Relaxed structures from a DFT study of the gas-phase protolysis MoCl5 + N2H4 → Mo(NH2NH)Cl4 + HCl

They can include metastable forms and fragments. Learned potentials proposed many of the starting structures.

A free molecule (4 Cl, 3 H, 1 Mo and 2 N atoms, doublet), relaxed in ωB97X-D3(BJ):
10
pbc="F F F"
Mo -0.304 -0.393 0.751
Cl -0.663 -2.604 0.968
Cl 2.025 -0.773 0.838
Cl 0.044 1.216 2.323
Cl -2.52 0.155 0.661
N -0.106 -0.414 -1.209
H 0.737 -0.867 -1.555
N 0.167 0.901 -0.807
H 1.135 1.206 -0.832
H -0.516 1.574 -1.138

The reactants' complex (5 Cl, 4 H, 1 Mo and 2 N atoms, doublet), relaxed in ωB97X-D3(BJ):
12
pbc="F F F"
Mo -0.668 -0.328 -1.097
Cl -2.173 1.355 -0.683
Cl -1.704 -1.384 -2.722
Cl 0.561 1.213 -2.27
Cl 1.228 -1.615 -0.985
Cl -1.556 -1.483 0.68
N 0.377 0.722 0.662
H 1.037 1.386 0.262
H -0.339 1.288 1.111
N 1.07 0.029 1.712
H 0.398 -0.639 2.085
H 1.771 -0.544 1.247
